Relaxed structures from a DFT study of Ni(CO)4 adsorbed on bare NiSi(010), in the setting Pnma, whose b is the shortest axis

They can include metastable forms and reference structures, such as a clean host or a free molecule. Learned potentials proposed many of the starting structures, and made any amorphous part.

A slab (C4Ni41O4Si40), relaxed in r2SCAN+rVV10 with the first 32 atoms held:
89
Lattice="10.1792 0 0 0 11.0949 0 0 0 28" pbc="T T F"
Si 4.181 0.468 5
Si 9.271 0.468 5
Si 1.636 2.305 5
Si 6.726 2.305 5
Ni 5.048 3.819 5
Ni 10.138 3.819 5
Ni 2.503 4.502 5
Ni 7.593 4.502 5
Si 4.181 6.016 5
Si 9.271 6.016 5
Si 1.636 7.853 5
Si 6.726 7.853 5
Ni 5.048 9.367 5
Ni 10.138 9.367 5
Ni 2.503 10.049 5
Ni 7.593 10.049 5
Ni 2.586 1.046 6.674
Ni 7.676 1.046 6.674
Ni 0.041 1.728 6.674
Ni 5.131 1.728 6.674
Si 3.453 3.242 6.674
Si 8.543 3.242 6.674
Si 0.908 5.079 6.674
Si 5.998 5.079 6.674
Ni 2.586 6.593 6.674
Ni 7.676 6.593 6.674
Ni 0.041 7.276 6.674
Ni 5.131 7.276 6.674
Si 3.453 8.79 6.674
Si 8.543 8.79 6.674
Si 0.908 10.627 6.674
Si 5.998 10.627 6.674
Si 4.158 5.871 8.209
Si 9.285 5.855 8.211
Si 1.653 7.989 8.223
Si 6.722 8.019 8.191
Ni 7.56 4.416 8.348
Si 4.17 0.568 8.429
Si 9.277 0.558 8.422
Si 1.614 2.204 8.424
Si 6.695 2.227 8.39
Ni 5.021 3.738 8.379
Ni 10.126 3.731 8.401
Ni 2.459 4.417 8.351
Ni 5.01 9.462 8.351
Ni 10.121 9.454 8.358
Ni 2.484 10.138 8.376
Ni 7.582 10.139 8.359
Ni 7.675 6.617 9.623
Ni 5.127 7.268 9.64
Ni 2.584 6.598 9.724
Ni 0.054 7.255 9.654
Si 5.967 5.163 9.912
Si 3.423 8.72 9.931
Si 8.525 8.714 9.909
Si 0.897 5.125 10.002
Ni 7.639 1.072 10.115
Si 3.438 3.275 10.118
Si 8.552 3.31 10.143
Si 6.04 10.561 10.146
Ni 2.561 1.087 10.235
Ni 10.17 1.685 10.248
Si 0.912 10.57 10.165
Ni 5.104 1.681 10.251
Ni 7.544 4.916 11.481
Si 9.334 6.389 11.544
Ni 5.032 8.969 11.505
Ni 10.089 8.978 11.517
Si 4.166 0.056 11.641
Ni 4.995 4.106 11.575
Ni 2.551 4.845 11.623
Si 4.312 6.377 11.587
Si 6.817 7.468 11.586
Si 1.742 7.554 11.633
Ni 7.535 9.707 11.592
Ni 2.439 9.759 11.59
Si 9.212 0.102 11.703
Si 6.745 2.666 11.682
Ni 10.048 4.122 11.731
Si 1.647 2.581 11.803
Ni 9.81 1.996 12.895
C 2.739 3.534 13.071
C 7.783 1.87 13.23
C 9.694 3.817 13.577
C 0.487 1.105 14.164
O 7.32 1.46 14.232
O 3.151 3.646 14.165
O 9.579 4.364 14.588
O 1.043 0.482 14.94

A slab (C4Ni41O4Si40), relaxed in r2SCAN+rVV10 with the first 32 atoms held:
89
Lattice="10.1792 0 0 0 11.0949 0 0 0 28" pbc="T T F"
Si 4.181 0.468 5
Si 9.271 0.468 5
Si 1.636 2.305 5
Si 6.726 2.305 5
Ni 5.048 3.819 5
Ni 10.138 3.819 5
Ni 2.503 4.502 5
Ni 7.593 4.502 5
Si 4.181 6.016 5
Si 9.271 6.016 5
Si 1.636 7.853 5
Si 6.726 7.853 5
Ni 5.048 9.367 5
Ni 10.138 9.367 5
Ni 2.503 10.049 5
Ni 7.593 10.049 5
Ni 2.586 1.046 6.674
Ni 7.676 1.046 6.674
Ni 0.041 1.728 6.674
Ni 5.131 1.728 6.674
Si 3.453 3.242 6.674
Si 8.543 3.242 6.674
Si 0.908 5.079 6.674
Si 5.998 5.079 6.674
Ni 2.586 6.593 6.674
Ni 7.676 6.593 6.674
Ni 0.041 7.276 6.674
Ni 5.131 7.276 6.674
Si 3.453 8.79 6.674
Si 8.543 8.79 6.674
Si 0.908 10.627 6.674
Si 5.998 10.627 6.674
Si 4.177 5.85 8.191
Si 9.287 5.88 8.224
Si 1.613 7.998 8.209
Si 6.74 8.013 8.211
Ni 5.016 9.452 8.348
Si 4.15 0.547 8.39
Si 9.248 0.57 8.424
Si 1.625 2.206 8.429
Si 6.732 2.216 8.422
Ni 5.037 3.73 8.359
Ni 10.119 3.731 8.376
Ni 2.465 4.407 8.351
Ni 7.576 4.415 8.357
Ni 10.094 9.452 8.351
Ni 2.477 10.131 8.379
Ni 7.581 10.137 8.401
Ni 2.582 6.601 9.641
Ni 5.13 7.252 9.623
Ni 7.688 6.613 9.654
Ni 0.039 7.27 9.725
Si 0.878 5.149 9.932
Si 5.98 5.155 9.909
Si 3.422 8.706 9.912
Si 8.532 8.744 10.002
Ni 5.095 1.702 10.115
Si 3.495 3.308 10.146
Si 0.893 10.594 10.117
Si 6.007 10.559 10.143
Ni 7.625 1.089 10.248
Ni 0.016 1.687 10.235
Si 8.545 3.298 10.164
Ni 2.559 1.093 10.251
Ni 2.487 4.899 11.505
Ni 7.544 4.889 11.517
Si 6.788 7.481 11.544
Ni 4.999 8.954 11.48
Si 1.621 2.718 11.641
Ni 10.073 4.109 11.59
Ni 4.99 4.162 11.592
Si 9.376 6.314 11.634
Si 4.272 6.401 11.586
Si 1.767 7.493 11.588
Ni 0.007 9.024 11.623
Ni 2.45 9.764 11.576
Si 4.201 0.11 11.682
Si 6.666 2.671 11.704
Ni 7.503 9.748 11.732
Si 9.282 0.193 11.803
Ni 7.268 0.777 12.896
C 0.201 10.337 13.068
C 5.24 0.906 13.229
C 7.149 10.053 13.577
O 4.777 1.313 14.233
C 8.121 1.668 14.167
O 0.619 10.23 14.16
O 7.031 9.506 14.588
O 8.677 2.288 14.945

A slab (C4Ni41O4Si40), relaxed in r2SCAN+rVV10 with the first 32 atoms held:
89
Lattice="10.1792 0 0 0 11.0949 0 0 0 28" pbc="T T F"
Si 4.181 0.468 5
Si 9.271 0.468 5
Si 1.636 2.305 5
Si 6.726 2.305 5
Ni 5.048 3.819 5
Ni 10.138 3.819 5
Ni 2.503 4.502 5
Ni 7.593 4.502 5
Si 4.181 6.016 5
Si 9.271 6.016 5
Si 1.636 7.853 5
Si 6.726 7.853 5
Ni 5.048 9.367 5
Ni 10.138 9.367 5
Ni 2.503 10.049 5
Ni 7.593 10.049 5
Ni 2.586 1.046 6.674
Ni 7.676 1.046 6.674
Ni 0.041 1.728 6.674
Ni 5.131 1.728 6.674
Si 3.453 3.242 6.674
Si 8.543 3.242 6.674
Si 0.908 5.079 6.674
Si 5.998 5.079 6.674
Ni 2.586 6.593 6.674
Ni 7.676 6.593 6.674
Ni 0.041 7.276 6.674
Ni 5.131 7.276 6.674
Si 3.453 8.79 6.674
Si 8.543 8.79 6.674
Si 0.908 10.627 6.674
Si 5.998 10.627 6.674
Ni 5.029 3.784 8.342
Ni 10.135 3.785 8.348
Ni 7.586 4.462 8.341
Si 9.287 5.936 8.28
Si 4.14 5.953 8.279
Si 1.647 7.883 8.325
Si 6.731 7.923 8.263
Ni 5.026 9.399 8.324
Ni 2.485 10.072 8.348
Si 4.162 0.498 8.364
Si 9.261 0.506 8.361
Si 1.64 2.274 8.37
Si 6.719 2.266 8.379
Ni 2.474 4.473 8.354
Ni 10.129 9.413 8.388
Ni 7.583 10.093 8.367
Ni 7.67 6.584 9.849
Ni 5.13 7.265 9.804
Si 6.003 5.094 9.937
Ni 0.038 7.256 9.861
Ni 0.029 1.71 10.036
Si 0.934 5.072 10.049
Ni 2.594 6.579 9.997
Si 8.495 8.713 9.961
Si 3.449 8.766 9.976
Ni 2.591 1.073 10.116
Ni 7.662 1.077 10.143
Ni 5.106 1.705 10.089
Si 3.448 3.303 10.084
Si 8.574 3.279 10.092
Si 5.996 10.611 10.056
Si 0.909 10.65 10.102
Ni 5.033 3.93 11.54
Ni 5.023 9.207 11.525
Ni 10.048 9.235 11.478
Si 6.719 2.506 11.636
Ni 7.537 4.655 11.552
Si 4.364 6.09 11.579
Si 9.293 6.088 11.578
Si 1.622 7.854 11.592
Ni 7.498 9.852 11.555
Ni 2.465 9.955 11.558
Si 9.185 0.239 11.666
Si 4.209 0.252 11.664
Si 1.797 2.449 11.709
Ni 10.078 3.921 11.683
Si 6.72 7.663 11.662
Ni 2.54 4.649 11.845
C 0.169 2.271 12.57
O 9.643 1.221 12.997
C 2.474 5.142 13.679
Ni 1.328 3.537 13.765
O 2.841 5.869 14.504
C 10.166 4.287 14.714
C 2.305 2.446 14.802
O 9.282 4.679 15.313
O 2.887 1.75 15.489

A slab (C4Ni41O4Si40), relaxed in r2SCAN+rVV10 with the first 32 atoms held:
89
Lattice="10.1792 0 0 0 11.0949 0 0 0 28" pbc="T T F"
Si 4.181 0.468 5
Si 9.271 0.468 5
Si 1.636 2.305 5
Si 6.726 2.305 5
Ni 5.048 3.819 5
Ni 10.138 3.819 5
Ni 2.503 4.502 5
Ni 7.593 4.502 5
Si 4.181 6.016 5
Si 9.271 6.016 5
Si 1.636 7.853 5
Si 6.726 7.853 5
Ni 5.048 9.367 5
Ni 10.138 9.367 5
Ni 2.503 10.049 5
Ni 7.593 10.049 5
Ni 2.586 1.046 6.674
Ni 7.676 1.046 6.674
Ni 0.041 1.728 6.674
Ni 5.131 1.728 6.674
Si 3.453 3.242 6.674
Si 8.543 3.242 6.674
Si 0.908 5.079 6.674
Si 5.998 5.079 6.674
Ni 2.586 6.593 6.674
Ni 7.676 6.593 6.674
Ni 0.041 7.276 6.674
Ni 5.131 7.276 6.674
Si 3.453 8.79 6.674
Si 8.543 8.79 6.674
Si 0.908 10.627 6.674
Si 5.998 10.627 6.674
Si 9.282 5.843 8.186
Si 4.207 5.906 8.234
Si 1.644 8.013 8.215
Si 6.687 8.009 8.204
Ni 2.489 4.437 8.326
Ni 7.558 4.397 8.349
Si 4.172 0.565 8.408
Si 9.253 0.552 8.411
Si 1.632 2.24 8.39
Si 6.694 2.21 8.412
Ni 10.116 3.723 8.373
Ni 5.027 3.752 8.371
Ni 4.995 9.458 8.385
Ni 10.111 9.459 8.393
Ni 2.494 10.134 8.371
Ni 7.566 10.128 8.373
Ni 2.595 6.612 9.648
Ni 7.671 6.587 9.582
Ni 0.035 7.239 9.652
Ni 5.121 7.292 9.782
Si 0.91 5.131 9.912
Si 5.97 5.141 9.94
Si 8.491 8.688 9.932
Si 3.399 8.737 10.028
Ni 2.55 1.14 10.18
Ni 7.61 1.082 10.207
Ni 0.009 1.669 10.218
Ni 5.074 1.674 10.245
Si 3.467 3.343 10.151
Si 8.561 3.297 10.161
Si 1.052 10.53 10.189
Si 6.023 10.514 10.193
Si 9.203 0.014 11.488
Ni 7.566 4.921 11.526
Si 6.858 7.342 11.548
Ni 10.126 8.971 11.48
Si 4.037 0.049 11.569
Si 6.687 2.711 11.648
Ni 4.98 4.119 11.613
Ni 10.078 4.125 11.583
Ni 2.46 4.929 11.558
Si 9.396 6.335 11.6
Si 1.652 7.331 11.581
Si 1.61 2.716 11.657
Si 4.294 6.316 11.675
Ni 7.543 9.625 11.69
Ni 5.093 8.904 11.812
Ni 2.393 9.578 11.936
C 5.918 9.612 13.359
C 1.585 10.064 13.447
Ni 4.116 10.223 13.694
O 6.943 9.802 13.91
C 4.245 0.775 14.325
O 0.959 10.398 14.352
O 4.323 1.829 14.755
C 3.716 9.027 14.999
O 3.507 8.258 15.808

A slab (C4Ni41O4Si40), relaxed in r2SCAN+rVV10 with the first 32 atoms held:
89
Lattice="10.1792 0 0 0 11.0949 0 0 0 28" pbc="T T F"
Si 4.181 0.468 5
Si 9.271 0.468 5
Si 1.636 2.305 5
Si 6.726 2.305 5
Ni 5.048 3.819 5
Ni 10.138 3.819 5
Ni 2.503 4.502 5
Ni 7.593 4.502 5
Si 4.181 6.016 5
Si 9.271 6.016 5
Si 1.636 7.853 5
Si 6.726 7.853 5
Ni 5.048 9.367 5
Ni 10.138 9.367 5
Ni 2.503 10.049 5
Ni 7.593 10.049 5
Ni 2.586 1.046 6.674
Ni 7.676 1.046 6.674
Ni 0.041 1.728 6.674
Ni 5.131 1.728 6.674
Si 3.453 3.242 6.674
Si 8.543 3.242 6.674
Si 0.908 5.079 6.674
Si 5.998 5.079 6.674
Ni 2.586 6.593 6.674
Ni 7.676 6.593 6.674
Ni 0.041 7.276 6.674
Ni 5.131 7.276 6.674
Si 3.453 8.79 6.674
Si 8.543 8.79 6.674
Si 0.908 10.627 6.674
Si 5.998 10.627 6.674
Si 9.282 5.831 8.18
Si 4.201 5.905 8.23
Si 1.648 8.015 8.21
Si 6.678 8.018 8.198
Ni 2.484 4.429 8.322
Si 4.161 0.57 8.41
Si 9.26 0.552 8.419
Si 1.636 2.222 8.405
Si 6.689 2.2 8.421
Ni 10.117 3.709 8.363
Ni 5.031 3.758 8.365
Ni 7.561 4.385 8.366
Ni 4.986 9.466 8.386
Ni 10.119 9.458 8.377
Ni 2.486 10.138 8.382
Ni 7.564 10.135 8.399
Ni 2.584 6.602 9.64
Ni 7.673 6.592 9.562
Ni 0.046 7.225 9.639
Ni 5.121 7.297 9.768
Si 0.9 5.112 9.906
Si 5.964 5.156 9.926
Si 8.532 8.682 9.894
Si 3.403 8.732 10.013
Si 3.448 3.346 10.148
Ni 2.549 1.145 10.221
Ni 7.607 1.074 10.238
Ni 0.014 1.651 10.236
Ni 5.079 1.711 10.202
Si 8.597 3.294 10.168
Si 1.064 10.507 10.229
Si 5.934 10.55 10.209
Si 9.21 0.007 11.539
Ni 7.569 4.943 11.5
Si 6.915 7.439 11.512
Ni 10.121 8.941 11.49
Ni 7.501 9.694 11.54
Si 6.681 2.755 11.609
Ni 4.965 4.141 11.593
Ni 10.079 4.147 11.609
Ni 2.436 4.936 11.566
Si 4.248 6.319 11.62
Si 9.389 6.359 11.61
Si 1.64 7.319 11.578
Si 4.05 0.055 11.657
Si 1.61 2.722 11.685
Ni 4.995 8.706 11.916
Ni 2.427 9.517 11.936
C 4.781 0.535 13.435
C 1.819 9.852 13.616
C 5.23 8.489 13.746
Ni 3.935 9.998 13.798
O 5.465 1.314 13.974
O 1.033 10.032 14.446
O 5.734 7.899 14.608
C 3.863 10.118 15.565
O 3.846 10.248 16.693

A slab (C4Ni41O4Si40), relaxed in r2SCAN+rVV10 with the first 32 atoms held:
89
Lattice="10.1792 0 0 0 11.0949 0 0 0 28" pbc="T T F"
Si 4.181 0.468 5
Si 9.271 0.468 5
Si 1.636 2.305 5
Si 6.726 2.305 5
Ni 5.048 3.819 5
Ni 10.138 3.819 5
Ni 2.503 4.502 5
Ni 7.593 4.502 5
Si 4.181 6.016 5
Si 9.271 6.016 5
Si 1.636 7.853 5
Si 6.726 7.853 5
Ni 5.048 9.367 5
Ni 10.138 9.367 5
Ni 2.503 10.049 5
Ni 7.593 10.049 5
Ni 2.586 1.046 6.674
Ni 7.676 1.046 6.674
Ni 0.041 1.728 6.674
Ni 5.131 1.728 6.674
Si 3.453 3.242 6.674
Si 8.543 3.242 6.674
Si 0.908 5.079 6.674
Si 5.998 5.079 6.674
Ni 2.586 6.593 6.674
Ni 7.676 6.593 6.674
Ni 0.041 7.276 6.674
Ni 5.131 7.276 6.674
Si 3.453 8.79 6.674
Si 8.543 8.79 6.674
Si 0.908 10.627 6.674
Si 5.998 10.627 6.674
Si 4.168 5.846 8.201
Si 9.259 5.845 8.2
Si 1.639 8.02 8.19
Si 6.734 8.007 8.197
Ni 5.019 9.447 8.328
Ni 10.106 9.464 8.348
Si 4.174 0.546 8.4
Si 9.256 0.56 8.405
Si 1.627 2.21 8.41
Si 6.719 2.203 8.405
Ni 5.038 3.726 8.352
Ni 10.116 3.728 8.367
Ni 2.468 4.387 8.428
Ni 7.558 4.391 8.416
Ni 2.481 10.146 8.369
Ni 7.574 10.138 8.373
Ni 2.566 6.625 9.641
Ni 0.035 7.267 9.61
Ni 5.126 7.265 9.614
Ni 7.66 6.604 9.664
Si 3.438 8.732 9.913
Si 8.519 8.721 9.92
Si 0.822 5.161 9.979
Si 5.909 5.16 9.964
Ni 2.559 1.101 10.229
Ni 7.644 1.091 10.223
Ni 5.122 1.632 10.192
Ni 0.004 1.663 10.21
Si 8.648 3.347 10.229
Si 3.673 3.365 10.237
Si 0.948 10.542 10.172
Si 6.025 10.525 10.154
Si 1.597 2.815 11.429
Ni 2.507 4.92 11.464
Ni 7.545 4.944 11.539
Ni 5.013 8.92 11.541
Ni 10.104 8.92 11.534
Si 4.164 0.043 11.649
Si 9.232 0.026 11.634
Si 6.644 2.728 11.567
Si 9.331 6.478 11.559
Si 4.202 6.55 11.576
Si 1.747 7.508 11.596
Si 6.84 7.499 11.608
Ni 2.452 9.717 11.607
Ni 7.525 9.709 11.607
Ni 10.097 4.252 11.896
Ni 4.986 4.364 11.909
Ni 6.604 3.702 13.59
C 10.002 3.874 13.648
C 4.59 3.961 13.679
C 6.984 2.179 14.386
C 7.141 5.141 14.515
O 3.864 3.843 14.567
O 10.022 3.654 14.767
O 7.261 1.198 14.901
O 7.508 6.029 15.129

A slab (C4Ni41O4Si40), relaxed in rev-vdW-DF2 with the first 32 atoms held:
89
Lattice="10.2708 0 0 0 11.1947 0 0 0 28.252" pbc="T T F"
Si 4.219 0.472 5.045
Si 9.354 0.472 5.045
Si 1.651 2.326 5.045
Si 6.787 2.326 5.045
Ni 5.093 3.853 5.045
Ni 10.229 3.853 5.045
Ni 2.526 4.543 5.045
Ni 7.661 4.543 5.045
Si 4.219 6.07 5.045
Si 9.354 6.07 5.045
Si 1.651 7.924 5.045
Si 6.787 7.924 5.045
Ni 5.093 9.451 5.045
Ni 10.229 9.451 5.045
Ni 2.526 10.139 5.045
Ni 7.661 10.139 5.045
Ni 2.609 1.055 6.734
Ni 7.745 1.055 6.734
Ni 0.041 1.744 6.734
Ni 5.177 1.744 6.734
Si 3.484 3.271 6.734
Si 8.62 3.271 6.734
Si 0.916 5.125 6.734
Si 6.052 5.125 6.734
Ni 2.609 6.652 6.734
Ni 7.745 6.652 6.734
Ni 0.041 7.341 6.734
Ni 5.177 7.341 6.734
Si 3.484 8.869 6.734
Si 8.62 8.869 6.734
Si 0.916 10.723 6.734
Si 6.052 10.723 6.734
Si 9.357 5.898 8.261
Si 4.226 5.972 8.313
Si 1.65 8.07 8.292
Si 6.726 8.077 8.28
Ni 10.204 3.748 8.432
Ni 5.074 3.8 8.434
Ni 7.628 4.427 8.434
Ni 2.506 4.466 8.396
Ni 10.209 9.54 8.444
Ni 2.505 10.219 8.449
Si 4.181 0.574 8.478
Si 9.328 0.556 8.49
Si 1.634 2.237 8.48
Si 6.737 2.223 8.489
Ni 5.03 9.552 8.46
Ni 7.628 10.219 8.464
Ni 2.601 6.663 9.749
Ni 7.742 6.658 9.667
Ni 0.042 7.282 9.756
Ni 5.166 7.358 9.874
Si 0.916 5.147 9.986
Si 6.03 5.198 10.005
Si 8.62 8.772 9.977
Si 3.445 8.816 10.095
Si 8.666 3.321 10.246
Si 3.48 3.373 10.231
Ni 2.569 1.146 10.308
Ni 7.673 1.083 10.311
Ni 0.011 1.67 10.315
Ni 5.125 1.737 10.264
Si 1.053 10.614 10.295
Si 6.002 10.64 10.29
Ni 7.638 4.962 11.604
Si 6.99 7.533 11.632
Ni 10.214 9.064 11.588
Ni 7.579 9.795 11.639
Si 9.286 0.047 11.669
Si 4.113 0.072 11.733
Si 6.732 2.753 11.72
Ni 5.015 4.171 11.682
Ni 10.176 4.152 11.695
Ni 2.455 4.955 11.67
Si 4.279 6.355 11.735
Si 9.489 6.367 11.738
Si 1.66 7.438 11.697
Si 1.624 2.716 11.799
Ni 5.036 8.765 12.036
Ni 2.458 9.659 12.011
C 4.874 0.505 13.506
C 1.874 10.105 13.697
C 5.224 8.521 13.878
Ni 3.971 10.078 13.924
O 5.619 1.255 14.029
O 1.07 10.398 14.49
O 5.7 7.895 14.742
C 3.913 10.224 15.703
O 3.906 10.37 16.838

A slab (C4Ni41O4Si40), relaxed in vdW-DF2 with the first 32 atoms held:
89
Lattice="10.5823 0 0 0 11.5342 0 0 0 29.1088" pbc="T T F"
Si 4.347 0.486 5.198
Si 9.638 0.486 5.198
Si 1.701 2.396 5.198
Si 6.992 2.396 5.198
Ni 5.248 3.97 5.198
Ni 10.54 3.97 5.198
Ni 2.602 4.68 5.198
Ni 7.894 4.68 5.198
Si 4.347 6.254 5.198
Si 9.638 6.254 5.198
Si 1.701 8.164 5.198
Si 6.992 8.164 5.198
Ni 5.248 9.738 5.198
Ni 10.54 9.738 5.198
Ni 2.602 10.447 5.198
Ni 7.894 10.447 5.198
Ni 2.688 1.087 6.938
Ni 7.98 1.087 6.938
Ni 0.043 1.796 6.938
Ni 5.334 1.796 6.938
Si 3.59 3.37 6.938
Si 8.881 3.37 6.938
Si 0.944 5.28 6.938
Si 6.236 5.28 6.938
Ni 2.688 6.854 6.938
Ni 7.98 6.854 6.938
Ni 0.043 7.564 6.938
Ni 5.334 7.564 6.938
Si 3.59 9.138 6.938
Si 8.881 9.138 6.938
Si 0.944 11.048 6.938
Si 6.236 11.048 6.938
Ni 10.542 3.951 8.639
Si 4.321 6.213 8.622
Si 9.593 6.181 8.592
Si 1.69 8.235 8.601
Si 6.922 8.215 8.628
Si 4.302 0.509 8.662
Si 9.607 0.479 8.653
Si 1.685 2.371 8.672
Si 6.936 2.379 8.672
Ni 5.26 4.007 8.673
Ni 2.608 4.612 8.655
Ni 7.893 4.614 8.698
Ni 5.228 9.808 8.734
Ni 10.551 9.785 8.659
Ni 2.61 10.445 8.668
Ni 7.893 10.428 8.666
Ni 2.64 6.874 10.225
Ni 0.015 7.49 10.236
Si 0.957 5.298 10.322
Ni 7.949 6.927 10.329
Ni 5.265 7.555 10.331
Si 8.947 9.082 10.329
Ni 7.935 1.119 10.429
Ni 0.057 1.708 10.427
Ni 5.3 1.786 10.406
Si 3.589 3.344 10.435
Si 8.953 3.302 10.422
Si 6.225 5.388 10.368
Si 3.572 9.098 10.437
Ni 2.688 1.138 10.511
Si 1.078 11.026 10.46
Si 6.221 11.051 10.503
Ni 7.896 4.737 11.83
Ni 5.192 4.111 11.899
Ni 10.537 4.05 11.921
Ni 2.556 4.755 11.918
Si 6.932 8.342 11.908
Ni 10.577 9.661 11.88
Ni 7.926 10.378 11.858
Si 4.364 0.076 11.977
Si 9.651 0.305 12.012
Si 6.94 2.651 11.966
Si 9.66 6.204 12.033
Si 1.7 2.591 12.136
Si 4.289 6.257 12.131
Si 1.623 7.967 12.056
Ni 2.59 10.153 12.302
Ni 4.786 8.465 12.749
C 5.223 0.258 13.789
C 1.948 10.713 13.965
O 6.072 0.943 14.258
Ni 4.195 10.269 14.432
C 5.145 8.439 14.58
O 1.241 11.098 14.805
O 5.611 7.887 15.498
C 4.069 10.668 16.216
O 4.05 10.954 17.326

A slab (C4Ni41O4Si40), relaxed in rev-vdW-DF2 with the first 32 atoms held:
89
Lattice="10.2708 0 0 0 11.1947 0 0 0 28.252" pbc="T T F"
Si 4.219 0.472 5.045
Si 9.354 0.472 5.045
Si 1.651 2.326 5.045
Si 6.787 2.326 5.045
Ni 5.093 3.853 5.045
Ni 10.229 3.853 5.045
Ni 2.526 4.543 5.045
Ni 7.661 4.543 5.045
Si 4.219 6.07 5.045
Si 9.354 6.07 5.045
Si 1.651 7.924 5.045
Si 6.787 7.924 5.045
Ni 5.093 9.451 5.045
Ni 10.229 9.451 5.045
Ni 2.526 10.139 5.045
Ni 7.661 10.139 5.045
Ni 2.609 1.055 6.734
Ni 7.745 1.055 6.734
Ni 0.041 1.744 6.734
Ni 5.177 1.744 6.734
Si 3.484 3.271 6.734
Si 8.62 3.271 6.734
Si 0.916 5.125 6.734
Si 6.052 5.125 6.734
Ni 2.609 6.652 6.734
Ni 7.745 6.652 6.734
Ni 0.041 7.341 6.734
Ni 5.177 7.341 6.734
Si 3.484 8.869 6.734
Si 8.62 8.869 6.734
Si 0.916 10.723 6.734
Si 6.052 10.723 6.734
Si 4.192 5.922 8.289
Si 9.332 5.918 8.287
Si 1.646 8.068 8.279
Si 6.785 8.059 8.283
Ni 5.082 3.773 8.415
Ni 10.205 3.774 8.429
Ni 5.064 9.528 8.398
Ni 10.199 9.542 8.414
Ni 2.501 10.223 8.434
Ni 7.64 10.219 8.441
Si 4.197 0.547 8.47
Si 9.327 0.561 8.475
Si 1.628 2.237 8.481
Si 6.766 2.229 8.472
Ni 2.49 4.437 8.489
Ni 7.626 4.435 8.489
Ni 0.036 7.326 9.731
Ni 5.169 7.328 9.734
Ni 2.586 6.688 9.779
Ni 7.727 6.67 9.787
Si 3.48 8.824 9.997
Si 8.611 8.81 10.002
Si 0.842 5.189 10.067
Si 5.972 5.197 10.05
Si 0.947 10.641 10.24
Si 6.075 10.622 10.229
Ni 2.583 1.099 10.295
Ni 7.712 1.09 10.287
Ni 0.006 1.683 10.285
Ni 5.166 1.654 10.267
Si 3.681 3.376 10.286
Si 8.737 3.375 10.3
Si 1.625 2.769 11.579
Ni 2.531 4.893 11.561
Ni 7.619 4.942 11.632
Ni 5.055 9.035 11.65
Ni 10.195 9.041 11.641
Si 9.317 0.068 11.747
Si 6.721 2.714 11.656
Si 9.419 6.487 11.68
Si 4.237 6.552 11.697
Si 1.78 7.648 11.728
Si 6.905 7.62 11.728
Ni 7.603 9.831 11.69
Ni 2.482 9.855 11.689
Si 4.208 0.086 11.766
Ni 10.199 4.246 11.99
Ni 5.027 4.34 11.985
Ni 6.656 3.692 13.701
C 4.639 3.914 13.77
C 10.122 3.892 13.76
C 7.059 2.165 14.511
C 7.184 5.161 14.612
O 3.891 3.786 14.651
O 10.161 3.704 14.894
O 7.353 1.184 15.036
O 7.53 6.064 15.23

A slab (C4Ni41O4Si40), relaxed in vdW-DF2 with the first 32 atoms held:
89
Lattice="10.5823 0 0 0 11.5342 0 0 0 29.1088" pbc="T T F"
Si 4.347 0.486 5.198
Si 9.638 0.486 5.198
Si 1.701 2.396 5.198
Si 6.992 2.396 5.198
Ni 5.248 3.97 5.198
Ni 10.54 3.97 5.198
Ni 2.602 4.68 5.198
Ni 7.894 4.68 5.198
Si 4.347 6.254 5.198
Si 9.638 6.254 5.198
Si 1.701 8.164 5.198
Si 6.992 8.164 5.198
Ni 5.248 9.738 5.198
Ni 10.54 9.738 5.198
Ni 2.602 10.447 5.198
Ni 7.894 10.447 5.198
Ni 2.688 1.087 6.938
Ni 7.98 1.087 6.938
Ni 0.043 1.796 6.938
Ni 5.334 1.796 6.938
Si 3.59 3.37 6.938
Si 8.881 3.37 6.938
Si 0.944 5.28 6.938
Si 6.236 5.28 6.938
Ni 2.688 6.854 6.938
Ni 7.98 6.854 6.938
Ni 0.043 7.564 6.938
Ni 5.334 7.564 6.938
Si 3.59 9.138 6.938
Si 8.881 9.138 6.938
Si 0.944 11.048 6.938
Si 6.236 11.048 6.938
Si 1.658 2.418 8.636
Si 6.952 2.404 8.633
Ni 5.255 3.986 8.647
Ni 10.533 3.988 8.649
Si 4.303 6.204 8.621
Si 9.594 6.202 8.627
Si 1.666 8.207 8.616
Si 6.968 8.202 8.62
Ni 5.253 9.774 8.65
Si 4.331 0.474 8.651
Si 9.609 0.489 8.658
Ni 2.596 4.63 8.704
Ni 7.888 4.618 8.743
Ni 10.541 9.785 8.659
Ni 2.606 10.433 8.653
Ni 7.902 10.43 8.669
Ni 2.627 6.904 10.322
Ni 7.917 6.892 10.342
Ni 0.011 7.513 10.3
Ni 5.295 7.535 10.276
Ni 7.958 1.147 10.391
Ni 2.682 1.151 10.357
Ni 5.331 1.733 10.439
Ni 0.031 1.76 10.428
Si 3.753 3.387 10.44
Si 0.904 5.298 10.441
Si 6.154 5.325 10.44
Si 3.599 9.097 10.357
Si 8.901 9.078 10.368
Si 0.983 11.088 10.404
Si 6.265 11.067 10.404
Si 9.014 3.386 10.484
Si 1.737 2.566 11.947
Ni 2.621 4.714 11.862
Ni 7.859 4.743 11.902
Ni 5.216 9.714 11.907
Ni 10.531 9.718 11.898
Ni 2.585 10.393 11.919
Ni 7.88 10.386 11.908
Si 9.624 0.318 12.047
Si 6.971 2.568 11.95
Si 9.606 6.263 12.032
Si 4.33 0.329 12.08
Si 4.268 6.37 12.059
Si 1.706 8.243 12.069
Si 6.983 8.255 12.058
Ni 10.565 4.089 12.3
Ni 5.189 4.181 12.32
C 4.64 3.693 14.028
Ni 7.053 3.451 14.058
C 10.498 3.752 14.118
C 7.319 1.907 14.971
O 4.056 3.514 15.012
C 7.402 4.977 15.039
O 10.551 3.623 15.261
O 7.524 0.934 15.549
O 7.644 5.918 15.652
